Relaxed structures: F-43m AlSb(110) on Pm-3m Ca3BiN(110)

4 cells of AlSb(110) on 3 of Ca3BiN(110), with [1-10] along [1-11]; the film is strained by −3.1% and −3.1% in the plane and +2.3% along its normal. The learned potential PET-MAD placed the film on the substrate, for up to three pairs of terminations. DFT then relaxed up to 6 Å on each side of the interface, with the rest of the substrate held and the rest of the film rigid, and the same atoms of each slab alone.

The strained slab of F-43m AlSb(110) alone (44 Al and 44 Sb atoms), relaxed in r2SCAN+rVV10:
88
Lattice="4.8769 6.897 0 -9.7538 6.897 0 0 0 36" pbc="T T F"
Sb -1.48 3.974 6.55
Sb -6.357 7.422 6.55
Sb 0.959 7.422 6.55
Sb -3.918 10.871 6.55
Al -3.748 2.992 7.391
Al -8.625 6.44 7.391
Al -1.31 6.44 7.391
Al -6.187 9.889 7.391
Al -0.528 3.303 8.968
Al -5.405 6.752 8.968
Al 1.91 6.751 8.968
Al -2.966 10.2 8.968
Sb -0.466 0.673 9.137
Sb -5.343 4.121 9.137
Sb 1.973 4.121 9.137
Sb -2.904 7.57 9.137
Al -4.142 3.273 11.347
Sb -1.649 4.097 11.277
Al -9.019 6.722 11.347
Al -1.704 6.722 11.347
Sb -6.526 7.546 11.277
Sb 0.789 7.546 11.277
Al -6.58 10.17 11.347
Sb -4.088 10.994 11.277
Sb -0.458 0.668 13.541
Al -0.501 3.287 13.542
Sb -5.335 4.117 13.541
Sb 1.981 4.117 13.541
Al -5.379 6.736 13.542
Al 1.937 6.736 13.542
Sb -2.896 7.566 13.541
Al -2.94 10.184 13.542
Al -4.159 3.287 15.771
Sb -1.677 4.117 15.771
Al -9.036 6.736 15.771
Al -1.721 6.736 15.771
Sb -6.554 7.565 15.771
Sb 0.761 7.566 15.771
Al -6.598 10.184 15.771
Sb -4.115 11.014 15.771
Sb -0.458 0.668 18
Al -0.501 3.287 18.001
Sb -5.335 4.117 18
Sb 1.981 4.117 18
Al -5.379 6.736 18.001
Al 1.937 6.736 18.001
Sb -2.896 7.566 18
Al -2.94 10.184 18.001
Al -4.159 3.287 20.231
Sb -1.677 4.117 20.23
Al -9.036 6.736 20.231
Al -1.721 6.736 20.231
Sb -6.554 7.565 20.23
Sb 0.761 7.566 20.23
Al -6.598 10.184 20.231
Sb -4.115 11.014 20.23
Sb -0.458 0.668 22.46
Al -0.501 3.287 22.46
Sb -5.335 4.117 22.46
Sb 1.981 4.117 22.46
Al -5.379 6.736 22.46
Al 1.937 6.736 22.46
Sb -2.896 7.566 22.46
Al -2.94 10.184 22.46
Al -4.14 3.274 24.652
Sb -1.651 4.102 24.715
Al -9.017 6.723 24.652
Al -1.701 6.722 24.652
Sb -6.528 7.55 24.715
Sb 0.787 7.55 24.715
Al -6.578 10.171 24.652
Sb -4.09 10.999 24.715
Sb -0.464 0.672 26.851
Sb -5.341 4.121 26.851
Sb 1.974 4.121 26.851
Sb -2.903 7.569 26.851
Al -0.527 3.303 27.025
Al -5.404 6.752 27.025
Al 1.912 6.752 27.025
Al -2.965 10.2 27.025
Al -3.741 2.978 28.58
Al -8.618 6.427 28.58
Al -1.302 6.427 28.58
Al -6.179 9.876 28.58
Sb -1.486 3.971 29.429
Sb -6.363 7.42 29.429
Sb 0.952 7.42 29.429
Sb -3.924 10.868 29.429
